Relaxed structures: Ru3Pt on amorphous HfSiO4

The learned potential PET-MAD made the oxide and the electrode by melting and quenching. DFT then relaxed the atoms toward forces of 0.1 eV/Å.

A periodic stack of oxide and electrode (Hf19O76Pt22Ru65Si19), relaxed in r2SCAN:
201
Lattice="10.5 0 0 0 10.5 0 0 0 27.1069" pbc="T T T"
O 7.262 7.271 0.167
O 6.848 2.19 0.345
Si 10.042 1.772 0.486
O 1.025 1.093 0.67
O 1.795 9.041 0.704
O 5.636 9.332 0.708
O 6.093 4.81 1.043
O 4.105 6.601 1.06
O 0.415 6.473 1.236
Hf 10.239 8.319 1.202
Si 6.963 8.467 1.202
Hf 5.671 0.895 1.332
O 8.397 9.267 1.284
Si 4.667 5.261 1.75
O 9.167 1.803 1.844
O 8.95 4.725 1.77
O 3.676 1.028 1.885
O 3.535 4.115 1.877
Hf 7.404 3.525 1.992
Hf 1.998 10.385 2.307
Si 10.051 5.715 2.381
O 5.572 2.575 2.624
O 0.072 9.808 2.646
O 6.932 0.436 2.73
O 6.698 7.851 2.684
O 9.225 7.132 2.826
Hf 3.735 2.633 3.216
O 2.919 8.902 3.245
O 5.093 5.672 3.261
Hf 8.786 0.197 3.372
O 0.417 5.186 3.603
Si 7.921 7.635 3.735
O 1.997 1.155 3.93
O 7.393 3.999 3.929
O 8.344 9.04 4.358
O 3.127 4.701 4.67
Si 4.43 5.686 4.719
Si 2.878 8.295 4.745
O 7.606 6.51 4.816
O 4.144 1.709 5.03
O 1.572 7.41 5.029
O 4.129 7.263 5.125
O 9.172 1.092 5.165
Si 7.159 4.988 5.171
Si 2.833 0.852 5.354
Hf 1.3 5.453 5.383
O 5.6 5.103 5.679
O 2.96 9.702 5.654
O 0.04 3.729 5.785
O 1.852 1.427 6.52
O 8.012 4.511 6.453
Hf 10.365 1.808 6.636
O 10.221 6.003 6.733
Ru 7.55 0.545 6.848
Si 9.559 4.527 6.891
Ru 4.591 7.082 7.726
Ru 6.734 8.943 7.773
Ru 3.042 9.181 7.918
O 9.789 3.388 8.022
Pt 2.68 5.227 7.976
Ru 5.276 0.372 8.129
Ru 0.647 7.248 8.218
Pt 4.854 3.586 8.345
Ru 2.822 1.08 8.438
Ru 9.181 0.64 8.673
Ru 7.036 2.099 8.893
Ru 8.975 8.627 8.99
Ru 0.794 9.718 8.958
Pt 6.821 6.832 9.23
Ru 4.924 8.709 9.523
Ru 2.717 7.351 9.629
Ru 6.854 4.267 9.976
Ru 1.004 5.344 9.954
Ru 4.555 5.69 10.042
Ru 9.211 3.03 10.064
Pt 7.026 10.22 10.127
Pt 4.738 1.683 10.242
Ru 2.862 3.62 10.204
Pt 9.014 5.811 10.232
Pt 0.982 1.56 10.37
Ru 0.241 7.816 10.663
Pt 2.844 9.945 10.667
Ru 9.628 10.167 11.012
Ru 8.051 8.062 11.392
Ru 7.14 2.085 11.492
Ru 4.938 3.813 11.781
Ru 6.345 6.069 11.848
Ru 4.225 7.852 11.797
Ru 2.747 5.588 11.863
Pt 5.203 10.29 12.083
Ru 3.076 1.887 12.215
Ru 1.191 3.528 12.16
Pt 8.429 4.227 12.308
Ru 9.757 1.82 12.401
Pt 0.176 6.066 12.527
Ru 1.075 0.024 12.69
Ru 1.91 8.066 12.735
Pt 7.77 10.348 13.061
Ru 9.878 8.594 13.197
Ru 6.204 8.21 13.28
Ru 4.533 6.08 13.596
Pt 8.245 6.576 13.667
Pt 5.358 1.91 13.766
Ru 3.267 3.816 13.876
Pt 6.279 4.413 14.146
Pt 3.403 10.448 14.083
Ru 1.351 2.007 14.231
Pt 8.018 2.38 14.316
Pt 10.394 4.206 14.393
Ru 1.984 5.959 14.427
Ru 9.87 0.358 14.765
Ru 3.725 7.966 14.891
Ru 1.291 9.135 15.02
Ru 8.173 8.786 15.258
Ru 10.264 7.106 15.444
Ru 6.272 6.852 15.529
Ru 5.671 9.438 15.672
Pt 3.678 1.919 15.867
Pt 8.25 4.822 15.861
Ru 1.956 3.962 16.148
Ru 4.049 5.463 16.144
Ru 7.827 0.595 16.276
Ru 9.769 2.529 16.346
Ru 6.276 2.877 16.375
Ru 1.218 0.87 16.585
Ru 2.084 7.272 16.739
Ru 3.173 9.697 16.788
Ru 10.018 9.414 16.874
Pt 8.358 7.048 17.281
Ru 4.677 7.688 17.279
Pt 0.008 5.295 17.424
Ru 5.329 0.757 17.618
Ru 6.279 5.256 17.636
Ru 7.041 9.164 17.748
Ru 4.008 3.529 17.918
Ru 8.34 3.526 18.122
Ru 1.106 2.985 18.24
Ru 2.998 1.232 18.307
Ru 2.579 5.4 18.343
Ru 10.085 1.084 18.435
Ru 7.741 1.039 18.674
Ru 6.137 2.844 18.985
O 6.229 5.88 19.568
O 6.53 8.586 19.79
Si 6.702 7.132 20.492
O 2.667 5.898 20.582
Hf 4.613 5.278 20.867
Hf 6.706 10.307 20.881
O 5.715 3.494 20.996
O 8.243 7.016 20.982
O 4.897 0.406 21.155
O 10.048 9.149 21.201
O 0.251 6.627 21.252
O 5.572 6.892 21.618
Si 9.579 7.647 21.58
Si 1.548 5.827 21.777
O 2.482 10.153 21.831
O 7.385 1.485 21.956
O 1.178 4.306 22.104
Si 3.728 0.602 22.232
Si 6.58 2.946 22.243
O 0.409 1.667 22.253
O 3.205 2.118 22.406
O 7.309 9.157 22.491
Hf 0.663 10.156 22.488
O 7.938 3.792 22.557
O 4.093 5.042 22.756
Hf 9.103 2.215 22.953
O 1.883 6.546 23.248
O 9.424 7.802 23.289
Hf 1.76 2.975 23.418
O 5.727 2.746 23.582
O 4.304 0.156 23.716
O 9.589 0.295 23.797
Si 7.854 8.354 23.762
O 1.171 9.223 24.234
O 10.136 3.257 24.339
O 7.246 6.973 24.281
Hf 3.603 5.625 24.523
O 7.823 1.664 24.788
Hf 0.624 7.221 24.8
O 2.151 1.241 24.917
O 2.43 4.139 24.854
Si 8.627 0.305 25.095
Si 3.705 0.668 25.114
O 7.885 9.379 25.075
Hf 6.209 2.849 25.492
O 5.225 4.62 25.48
O 10.138 5.628 25.462
Si 9.555 4.141 25.61
O 4.887 7.147 25.551
O 7.899 4.3 25.695
O 2.348 7.032 25.783
Hf 6.637 6.065 25.892
O 4.751 1.509 26.018
O 3.306 9.882 26.05
Hf 1.214 10.147 26.086
O 10.387 8.511 26.279
O 9.609 0.608 26.397
O 10.029 3.211 26.871
Hf 3.737 7.994 26.894

A periodic stack of oxide and electrode (Hf19O76Pt22Ru65Si19), relaxed in r2SCAN:
201
Lattice="10.5 0 0 0 10.5 0 0 0 27.3667" pbc="T T T"
Hf 9.929 4.686 0.113
O 2.525 10.367 0.265
O 8.758 0.959 0.416
O 1.362 4.288 0.412
O 1.714 7.52 0.42
O 5.166 0.764 0.468
O 3.794 5.238 0.545
O 3.416 2.561 0.991
O 7.537 8.802 0.954
Hf 5.716 9.375 0.984
Si 2.79 4.107 1.103
Hf 1.138 9.351 1.18
Hf 8.592 7.27 1.511
Si 9.509 1.489 1.737
O 9.716 3.079 1.671
O 5.969 3.716 1.902
O 0.394 0.686 2.01
O 9.614 5.492 2.017
O 6.937 6.255 2.003
Hf 5.075 2.058 2.228
O 4.562 8.578 2.391
O 10.029 8.434 2.543
O 6.325 0.432 2.653
O 2.729 4.258 2.702
Si 6.428 4.982 2.854
O 2.326 9.854 3.043
O 8.712 1.312 3.149
Hf 9.583 4.143 3.54
Si 3.6 8.926 3.59
O 7.659 4.357 3.7
Si 7.502 0.365 3.769
O 5.191 5.4 3.833
O 7.976 9.321 3.907
Hf 1.16 0.718 4.072
O 1.005 2.781 4.051
Si 1.946 4.169 4.092
Si 9.499 8.757 4.088
O 4.76 2.147 4.154
O 0.77 5.278 4.192
O 2.904 7.696 4.376
O 4.399 9.821 4.684
O 10.351 9.962 4.728
O 9.464 7.387 4.901
O 7.204 1.039 5.199
O 3.081 4.315 5.214
Si 4.566 5.047 5.293
O 2.27 0.525 5.634
O 9.477 4.315 5.629
Hf 5.727 2.126 5.945
Si 3.006 7.364 5.992
Si 3.585 10.195 6.045
O 5.568 4.07 6.057
Hf 10.305 6.079 6.113
O 4.298 6.402 6.147
O 1.632 6.729 6.479
O 4.534 0.73 6.848
O 3.279 8.783 6.765
Pt 8.658 3.706 7.521
Ru 8.551 0.994 7.785
Pt 8.222 8.935 8.073
Pt 9.132 6.46 8.377
Ru 0.248 1.397 8.71
Pt 6.467 2.669 8.683
Ru 4.09 0.913 8.86
Ru 0.219 8.761 8.889
Pt 6.601 5.404 8.951
Ru 0.279 3.903 9.081
Pt 6.612 0.078 9.432
Pt 2.474 5.239 9.529
Ru 6.337 7.973 9.587
Pt 2.677 7.98 9.713
Ru 2.063 0.084 9.787
Ru 2.381 2.63 9.789
Ru 8.784 2.436 9.851
Ru 4.663 3.924 9.889
Ru 9.273 10.426 10.17
Ru 0.449 6.618 10.444
Pt 8.707 4.944 10.527
Ru 4.671 6.354 10.565
Ru 8.888 7.968 10.636
Ru 4.533 9.593 10.72
Ru 5.181 1.687 10.942
Ru 0.36 1.627 11.339
Ru 0.826 9.053 11.326
Ru 0.521 4.384 11.629
Ru 6.938 6.588 11.657
Ru 6.845 9.108 11.727
Pt 6.59 3.762 11.854
Pt 7.586 1.192 12.044
Pt 3.057 3.961 11.976
Ru 2.797 1.283 12.058
Pt 2.507 6.682 12.112
Ru 9.152 3.212 12.576
Ru 9.416 6.33 12.65
Ru 9.185 9.556 12.715
Ru 5.026 7.828 12.92
Ru 5.188 0.13 13.007
Ru 2.992 9.362 13.003
Ru 4.786 5.364 13.262
Ru 0.879 0.143 13.48
Ru 4.809 2.6 13.454
Ru 1.012 2.688 13.601
Pt 0.662 7.966 13.71
Ru 7.503 7.838 13.796
Pt 7.331 5.265 14.044
Ru 0.998 5.406 14.079
Ru 7.217 2.632 14.31
Ru 7.257 10.299 14.417
Ru 3.285 0.891 14.633
Ru 3.042 3.905 14.606
Pt 9.404 1.351 14.666
Ru 3.024 6.971 14.67
Pt 9.405 3.987 15.15
Ru 9.439 6.663 15.274
Ru 5.458 6.768 15.35
Ru 4.791 9.375 15.28
Ru 9.595 9.322 15.354
Ru 5.494 4.057 15.555
Ru 1.81 9.287 15.734
Ru 5.549 1.316 15.776
Ru 1.247 1.444 15.943
Ru 1.177 3.99 16.431
Pt 7.43 8.257 16.397
Ru 1.242 6.82 16.581
Ru 3.387 5.29 16.682
Ru 7.909 0.354 16.837
Pt 3.457 2.659 16.947
Ru 7.285 5.563 16.865
Ru 3.633 7.865 16.96
Pt 7.197 2.908 17.13
Ru 3.478 0.049 17.168
Ru 9.695 2.203 17.289
Ru 0.078 10.371 17.346
Ru 9.613 5.34 17.467
Ru 9.676 7.826 17.591
Ru 5.82 9.846 17.628
Ru 5.754 7.124 18.029
Ru 5.277 4.593 18.095
Ru 1.545 8.697 18.363
Ru 2.208 4.328 18.708
Ru 10.443 3.581 18.906
Ru 0.812 6.289 19.129
Pt 3.489 6.443 19.202
Pt 4.114 9.025 19.333
O 0.934 9.079 20.392
O 0.487 1.317 20.541
O 10.244 3.794 21.094
O 10.257 6.517 21.058
O 7.91 5.075 21.194
Si 0.419 10.366 21.235
O 4.995 3.14 21.288
Si 0.689 2.548 21.619
O 2.264 2.946 21.55
Si 9.45 5.194 21.591
O 9.468 9.794 21.772
Hf 6.178 4.564 22.04
Si 3.754 2.563 22.135
Hf 0.859 7.92 22.18
O 3.805 0.962 22.366
O 4.962 5.983 22.503
O 2.848 8.262 22.461
O 1.33 10.134 22.585
O 0.036 1.883 22.937
O 1.581 6.168 23.145
O 9.652 5.21 23.207
O 7.078 0.334 23.578
O 3.899 3.351 23.562
Hf 3.582 6.795 23.594
Hf 8.739 9.69 23.592
Hf 3.254 10.044 23.562
O 6.865 4.151 23.798
O 7.536 8.128 23.813
O 1.231 3.743 23.993
Si 0.571 5.176 24.004
O 10.34 8.272 23.995
O 4.804 8.454 24.097
Hf 0.788 1.947 24.776
Si 6.267 8.13 24.823
O 2.173 0.459 24.974
Si 6.367 0.472 25.011
O 4.749 0.647 25.01
O 9.501 0.491 25.073
Si 3.655 3.77 25.102
O 3.461 5.395 25.162
O 2.395 7.749 25.247
O 0.332 5.643 25.53
O 6.135 6.641 25.478
Hf 6.57 4.671 25.641
O 7.234 1.612 25.829
O 2.555 2.792 25.812
O 6.597 9.489 25.761
Hf 0.417 7.733 25.936
O 5.003 3.462 25.955
Si 8.805 1.439 26.236
O 9.94 2.646 26.171
Hf 3.545 1.174 26.689
O 8.066 4.362 26.772
Hf 3.366 6.881 26.89
O 10.463 9.312 27.004
O 4.68 8.235 27.113
O 9.46 6.766 27.175

A periodic stack of oxide and electrode (Hf19O76Pt22Ru65Si19), relaxed in r2SCAN:
201
Lattice="10.5 0 0 0 10.5 0 0 0 26.8853" pbc="T T T"
O 4.711 9.47 0.107
Hf 0.318 2.171 0.355
O 2.46 5.387 0.456
O 8.859 1.969 0.642
Hf 9.286 6.17 0.638
Si 1.187 8.895 0.694
O 0.235 7.595 0.796
O 7.209 9.541 0.953
O 4.611 7.073 1.26
O 0.364 10.23 1.307
Si 4.207 8.647 1.409
O 2.593 8.742 1.538
O 7.896 6.967 1.68
O 6.709 3.007 2.007
Hf 3.467 5.73 2.015
O 1.368 2.514 2.066
O 9.855 4.864 2.066
O 3.894 3.605 2.344
Hf 7.294 8.554 2.704
O 5.1 9.088 2.698
O 3.554 1.115 2.915
Si 2.697 2.461 2.904
Si 5.472 3.548 2.917
Si 10.249 10.211 2.868
O 9.142 9.075 3.095
O 9.588 1.139 3.205
O 5.582 5.145 3.285
O 2.327 6.557 3.347
Hf 7.797 1.807 3.591
O 6.842 0.107 3.678
Si 9.656 4.987 3.652
O 1.066 9.925 3.741
O 8.082 4.809 4.004
Hf 4.8 0.187 4.119
O 5.623 2.544 4.153
O 10.278 6.399 4.178
O 2.442 2.98 4.445
O 10.435 3.825 4.511
Si 6.716 5.576 4.522
O 6.892 7.188 4.525
Si 1.329 6.612 4.613
O 3.478 9.364 4.756
Si 1.916 9.514 5.041
Si 1.335 3.828 5.338
O 7.811 2.173 5.481
O 1.789 5.37 5.542
O 1.327 8.01 5.465
O 6.215 4.713 5.789
O 4.652 1.136 5.919
O 1.655 0.112 6.179
Hf 6.023 2.774 6.409
Ru 7.675 8.049 6.652
O 1.43 3.114 6.773
Hf 2.849 1.573 6.918
Ru 10.035 8.046 6.914
Pt 7.929 0.585 6.984
O 4.269 3.141 7.439
Pt 1.107 6.737 8.546
Ru 8.951 6.482 8.567
Ru 8.707 9.282 8.59
Ru 0.831 9.55 8.555
Pt 3.943 7.148 8.74
Pt 3.651 9.916 8.661
Ru 9.35 3.776 8.829
Ru 6.304 10.183 8.827
Ru 1.504 3.987 8.896
Ru 6.632 7.561 8.924
Ru 9.748 1.113 8.954
Ru 4.288 4.465 9.049
Pt 7.207 2.237 9.104
Ru 7.04 4.873 9.109
Ru 4.541 1.853 9.215
Ru 1.836 1.382 9.35
Ru 10.111 8.088 10.422
Ru 10.347 5.374 10.497
Pt 2.294 8.462 10.505
Pt 2.571 5.674 10.656
Pt 5.059 8.807 10.741
Ru 0.242 2.795 10.778
Ru 2.971 3.095 10.843
Pt 5.311 6.074 10.808
Ru 7.671 9.197 10.83
Ru 8.01 6.56 10.929
Ru 0.429 10.461 10.948
Ru 3.401 0.481 11.097
Ru 5.654 3.442 11.082
Ru 8.292 3.752 11.105
Ru 6.021 0.783 11.153
Ru 8.703 1.13 11.324
Pt 1.025 7.05 12.491
Ru 1.381 4.374 12.678
Ru 3.692 7.391 12.652
Pt 1.72 1.68 12.796
Ru 4.036 4.646 12.796
Ru 6.758 5.076 12.837
Pt 6.456 7.763 12.783
Ru 9.099 8.179 12.914
Ru 4.456 1.933 12.961
Ru 7.161 2.404 13.048
Pt 9.366 5.42 13.036
Pt 1.961 9.478 13.019
Ru 9.791 2.688 13.215
Ru 4.722 9.881 13.16
Ru 7.465 10.24 13.24
Ru 10.065 0.08 13.388
Ru 2.448 6.009 14.533
Ru 5.065 6.34 14.622
Ru 2.808 3.312 14.692
Pt 5.482 3.652 14.773
Ru 7.869 6.722 14.821
Ru 3.253 0.599 14.896
Ru 5.814 0.857 14.953
Ru 8.127 4.017 14.958
Ru 0.01 7.117 15.012
Ru 3.488 8.428 15.009
Ru 8.593 1.407 15.146
Pt 0.35 4.396 15.172
Ru 6.123 8.721 15.205
Ru 0.692 1.614 15.272
Ru 8.899 9.19 15.29
Ru 1.01 9.447 15.549
Ru 3.865 4.852 16.465
Ru 4.139 2.255 16.721
Ru 6.455 5.381 16.7
Ru 2.017 7.265 16.779
Ru 4.609 10.049 16.804
Pt 6.899 2.519 16.91
Ru 9.196 5.677 16.907
Ru 4.655 7.343 16.912
Ru 9.501 3.029 16.956
Ru 1.798 3.136 17.029
Pt 7.274 10.343 16.973
Ru 9.965 0.277 17.069
Ru 7.571 7.672 17.161
Pt 2.171 0.511 17.283
Ru 10.084 8.139 17.303
Ru 0.981 5.237 17.797
Ru 7.868 4.346 18.509
Pt 5.219 3.955 18.556
Pt 3.404 6.019 18.716
Pt 6.228 6.509 18.983
O 0.918 5.289 19.834
O 10.099 7.949 20.046
Si 10.471 6.432 20.505
O 5.245 9.703 20.544
O 2.523 0.084 20.665
O 7.94 9.413 20.663
O 9.221 5.509 20.952
O 10.396 10.379 21.047
O 1.056 2.35 21.12
O 6.413 7.258 21.144
Si 9.459 9.057 21.134
Si 6.51 8.888 21.198
O 5.507 4.332 21.305
Hf 7.184 5.322 21.313
Si 3.753 9.669 21.25
Si 1.218 0.761 21.379
O 3.355 8.112 21.368
O 0.842 6.53 21.923
Hf 0.75 4.173 21.962
O 2.63 4.791 22.109
O 7.91 3.758 22.547
O 9.373 8.322 22.575
O 3.959 10.337 22.729
O 7.38 1.002 22.795
Hf 4.359 4.061 22.843
O 6.331 9.107 22.842
Hf 2.816 6.915 22.86
O 1.411 0.662 23.076
O 9.732 2.069 23.117
Si 8.126 2.315 23.232
O 5.266 2.415 23.349
O 4.585 5.978 23.424
O 1.479 8.477 23.443
O 10.058 5.075 23.463
O 7.233 6.059 23.49
Hf 5.639 0.567 23.706
O 1.367 3.217 23.812
Hf 10.455 7.144 23.805
Si 0.582 1.804 23.966
Hf 5.858 7.504 23.966
O 3.942 8.247 24.255
O 1.727 6.166 24.497
Hf 2.626 9.766 24.467
Hf 8.414 4.877 24.555
O 7.887 2.803 24.815
O 3.748 3.812 24.915
O 3.789 0.951 25.033
O 0.406 1.226 25.429
O 9.323 6.575 25.412
O 6.502 0.219 25.505
Hf 1.901 4.523 25.654
O 6.515 8.084 25.681
Si 3.87 2.399 25.811
O 1.64 9.267 26.083
O 0.102 3.969 26.354
Si 6.3 9.475 26.526
O 5.256 2.535 26.62
O 2.441 2.597 26.571
O 7.84 4.711 26.574
Hf 7.258 2.811 26.811

A periodic stack of oxide and electrode (Hf19O76Pt22Ru65Si19), relaxed in r2SCAN:
201
Lattice="10.5 0 0 0 10.5 0 0 0 26.6299" pbc="T T T"
O 5.312 5.551 0.014
O 8.811 1.927 0.061
O 3.536 3.424 0.247
Si 10.391 1.774 0.302
O 0.334 0.209 0.425
O 6.211 2.497 0.52
O 1.301 4.756 0.529
O 9.458 6.66 0.525
O 3.25 10.091 0.56
Hf 4.446 1.575 0.703
Si 7.718 2.689 1.004
O 8.113 4.24 1.123
O 6.801 7.393 1.24
Hf 0.717 6.497 1.261
O 9.217 9.026 1.496
O 1.37 8.622 1.714
Si 0.09 9.778 1.739
O 0.216 2.489 1.75
Si 2.961 9.249 1.935
O 2.935 1.767 2.035
Hf 2.09 3.463 1.98
O 2.982 5.71 1.982
Hf 8.302 5.911 2.136
O 4.197 8.24 2.053
O 5.448 0.7 2.24
O 7.921 1.873 2.489
O 10.234 5.863 2.936
O 0.066 0.124 3.066
Si 6.59 1.187 3.26
Hf 5.749 8.08 3.296
O 2.751 9.941 3.355
Si 3.576 5.551 3.538
O 3.609 3.915 3.637
O 7.495 4.839 3.642
O 7.833 7.468 3.608
O 4.99 6.308 3.703
Hf 10.167 1.927 3.826
O 1.148 3.474 3.835
O 7.063 10.199 3.861
O 6.325 2.198 4.47
O 2.303 6.022 4.485
O 4.76 8.98 4.728
Si 3.501 9.999 4.802
O 9.425 3.638 4.97
Si 8.743 7.636 4.966
O 10.225 8.246 4.992
O 3.901 1.022 5.083
Hf 2.718 2.639 5.13
Si 8.09 4.595 5.08
O 9.106 0.52 5.242
O 1.057 1.327 5.152
Hf 0.536 5.182 5.194
Si 7.679 10.232 5.406
O 8.916 6.05 5.512
O 7.812 8.663 5.826
O 2.374 9.553 5.902
Hf 0.398 9.99 5.983
O 1.49 3.813 6.325
O 7.13 4.125 6.268
O 6.686 0.457 6.407
Pt 3.606 6.185 6.367
Hf 6.058 2.371 6.499
O 4.191 3.165 6.473
Ru 10.136 2.967 7.712
Ru 4.175 8.233 7.713
Ru 5.813 6.462 7.778
Ru 10.175 5.92 7.893
Ru 2.336 10.011 8.138
Pt 5.177 0.075 8.226
Ru 3.395 2.022 8.241
Ru 4.424 4.462 8.203
Ru 1.928 7.132 8.179
Ru 1.83 4.372 8.327
Ru 10.28 0.47 8.456
Ru 7.631 4.248 8.553
Ru 10.466 8.44 8.738
Pt 8.028 6.948 8.85
Pt 7.972 9.592 8.86
Pt 8.203 1.822 9.224
Ru 5.729 2.628 9.428
Ru 5.73 8.196 9.624
Ru 1.143 2.322 9.72
Ru 9.821 4.096 9.852
Pt 3.284 5.819 10.017
Ru 5.955 5.537 10.136
Ru 3.251 8.463 10.055
Ru 0.713 6.173 10.182
Ru 3.729 0.555 10.288
Ru 3.45 3.154 10.434
Pt 1.198 10.213 10.456
Ru 6.354 0.289 10.559
Pt 9.093 0.019 11.09
Ru 7.557 3.744 11.109
Pt 8.754 6.065 11.146
Ru 1.651 4.26 11.686
Pt 10.351 8.208 11.722
Pt 7.45 8.386 11.713
Pt 9.995 2.409 11.877
Pt 4.871 7.673 12.065
Ru 2.131 1.671 12.235
Ru 4.826 1.855 12.204
Ru 2.27 7.062 12.158
Pt 4.263 5.004 12.339
Ru 7.401 1.586 12.479
Pt 2.845 9.606 12.481
Ru 6.796 5.949 12.835
Ru 5.765 10.073 12.964
Pt 0.079 5.922 13.087
Ru 0.327 10.416 13.135
Pt 8.643 4.134 13.648
Pt 6.073 3.544 13.713
Ru 8.313 10.037 13.74
Ru 3.307 3.192 13.944
Ru 0.748 3.487 13.856
Ru 8.764 7.622 13.954
Ru 3.964 0.663 14.34
Ru 0.911 8.111 14.293
Ru 2.322 5.51 14.476
Ru 6.202 7.93 14.484
Pt 3.572 8.05 14.524
Ru 9.388 1.707 14.605
Ru 6.603 1.096 14.922
Ru 1.6 1.265 14.928
Ru 4.936 5.67 14.875
Ru 7.714 5.904 15.469
Ru 10.307 5.045 15.59
Ru 10.186 9.976 15.63
Ru 4.829 3.096 16.006
Ru 7.54 3.291 16.017
Ru 7.752 9.197 16.133
Ru 1.808 3.469 16.174
Ru 9.8 7.358 16.241
Ru 2.201 9.576 16.218
Ru 5.112 9.795 16.16
Ru 1.937 7.12 16.505
Ru 4.91 7.361 16.685
Ru 8.29 0.987 16.827
Ru 3.5 1.129 16.827
Ru 9.94 2.89 16.96
Ru 3.49 5.201 16.992
Ru 5.965 5.021 17.186
Ru 0.952 0.944 17.482
Ru 5.949 1.389 17.471
Pt 8.627 5.035 17.741
Pt 7.264 7.328 17.67
Ru 0.483 8.864 17.767
Pt 0.901 5.151 17.933
Ru 4.031 3.125 18.365
Ru 1.736 2.787 18.812
O 10.303 8.152 19.683
O 6.346 1 20.127
O 8.003 9.465 20.147
O 4.716 3.063 20.298
Si 9.445 9.145 20.714
O 1.45 3.107 20.864
O 0.281 5.654 20.92
Si 5.982 2.328 21.014
Si 0.389 7.22 20.96
O 5.529 9.11 21.041
Si 6.767 10.156 20.951
O 7.235 3.274 21.333
O 10.366 10.283 21.32
O 1.646 7.997 21.532
O 2.824 0.52 21.706
Hf 3.204 2.446 21.654
O 9.519 7.855 21.849
O 3.067 4.749 22.131
O 4.373 7.077 22.348
O 7.266 0.042 22.434
O 5.239 1.955 22.444
Hf 0.951 4.397 22.354
Si 5.433 8.293 22.444
Hf 1.493 9.852 22.402
O 6.882 7.69 22.77
Si 4.115 5.615 22.986
Hf 7.178 3.872 23.206
O 10.304 3.042 23.316
O 5.46 4.855 23.389
O 8.586 5.209 23.394
O 2.251 2.818 23.504
Hf 8.541 7.12 23.591
O 4.973 9.38 23.597
O 0.837 6.155 23.661
O 0.929 0.533 23.91
Si 0.883 2.127 24.124
O 2.277 8.547 24.121
Hf 6.415 0.619 24.172
O 7.249 2.358 24.382
O 3.303 5.978 24.436
Si 1.9 6.984 24.51
O 9.602 8.274 24.825
Hf 3.797 9.414 25.292
O 4.656 0.735 25.39
O 7.283 7.058 25.413
O 7.327 9.984 25.519
O 0.77 2.391 25.734
O 4.867 7.998 26.014
O 1.93 7.009 26.148
Hf 8.443 8.575 26.334
Hf 3.364 5.311 26.526
Si 6.032 6.96 26.461
